Crystal record: CaAg2SiSe2S2 (C2)

This crystal was modelled from CaAg2SiSe4 (I222; itself a constructed crystal) by replacing 50% of the Se by S in an ordered pattern.

How was it computed?
We optimised the atoms and lattice with plane-wave HSE06 in our DFT code, keeping the symmetry. For comparison we relaxed it with r2SCAN (our DFT code) and the machine-learned potential MACE-MPA-0.

Computing times, on virtual CPUs of a shared AMD EPYC server
Method | k-points | One run
HSE06 (our DFT code) | 3×3×3 | 83 s on 1 CPU
r2SCAN (our DFT code) | 5×5×5 | 74 s on 1 CPU
r2SCAN+D3(BJ) (our DFT code) | 5×5×5 | 43 s on 1 CPU
TM (VASP) | 5×5×5 | not given
HISS (our DFT code) | 3×3×3 | 84 s on 1 CPU
MACE-MPA-0 | n/a | under 1 s on 1 CPU
One run is the wall time to compute the 8-atom cell from scratch, at fixed geometry with those k-points, plus any analysis of its bands, orbitals and charges, which differs between methods. Semilocal runs correct the energies, forces and stresses of HSE06 (our DFT code) and HISS (our DFT code) for a coarse k-mesh, and a single run's time leaves them out.

The formation energy's elemental references include the S8 molecule. The HSE06 k-mesh is coarse, which can put its gap about 0.05 eV off.

Where are the atoms?
The crystal is monoclinic (C2). Its primitive cell in extended XYZ format, in Å:
8
Lattice="-3.4651 3.6235 3.7254 3.4496 -3.6235 3.712 3.4651 3.6235 -3.7254" pbc="T T T"
Si -0.008 0.096 3.719
Ca -0.008 3.578 3.719
S 1.237 1.311 2.494
S -1.252 1.311 4.944
Se 2.185 2.36 -1.325
Se 1.264 -1.263 5.037
Ag 0 2.012 0
Ag 0 5.089 0

What is known of its stability?
At 0 K, HSE06 finds no imaginary vibration at the zone centre, though MACE-MPA-0 finds it unstable, with imaginary vibration in a supercell of 64 atoms (down to 63i cm⁻¹). Its HSE06 energy of mixing from CaAg2SiSe4 and CaAg2SiS4 in the I222 structure is +4 meV/atom.

What does the calculation predict?
Property | HSE06 | r2SCAN | MACE-MPA-0
Band gap (eV) | 1.27 | 0.73 | n/a
Formation energy (eV/atom) | −0.859 | −0.884 | −0.747
Volume per atom (Å³) | 23.29 | 22.89 | 22.85
Bulk modulus (GPa) | n/a | n/a | 33

In HSE06 the gap is indirect. Local-orbital LDA in the program CP2K disagrees on the band gap, giving 0.00 eV. PBEsol in our DFT code disagrees on the band gap, giving 0.13 eV.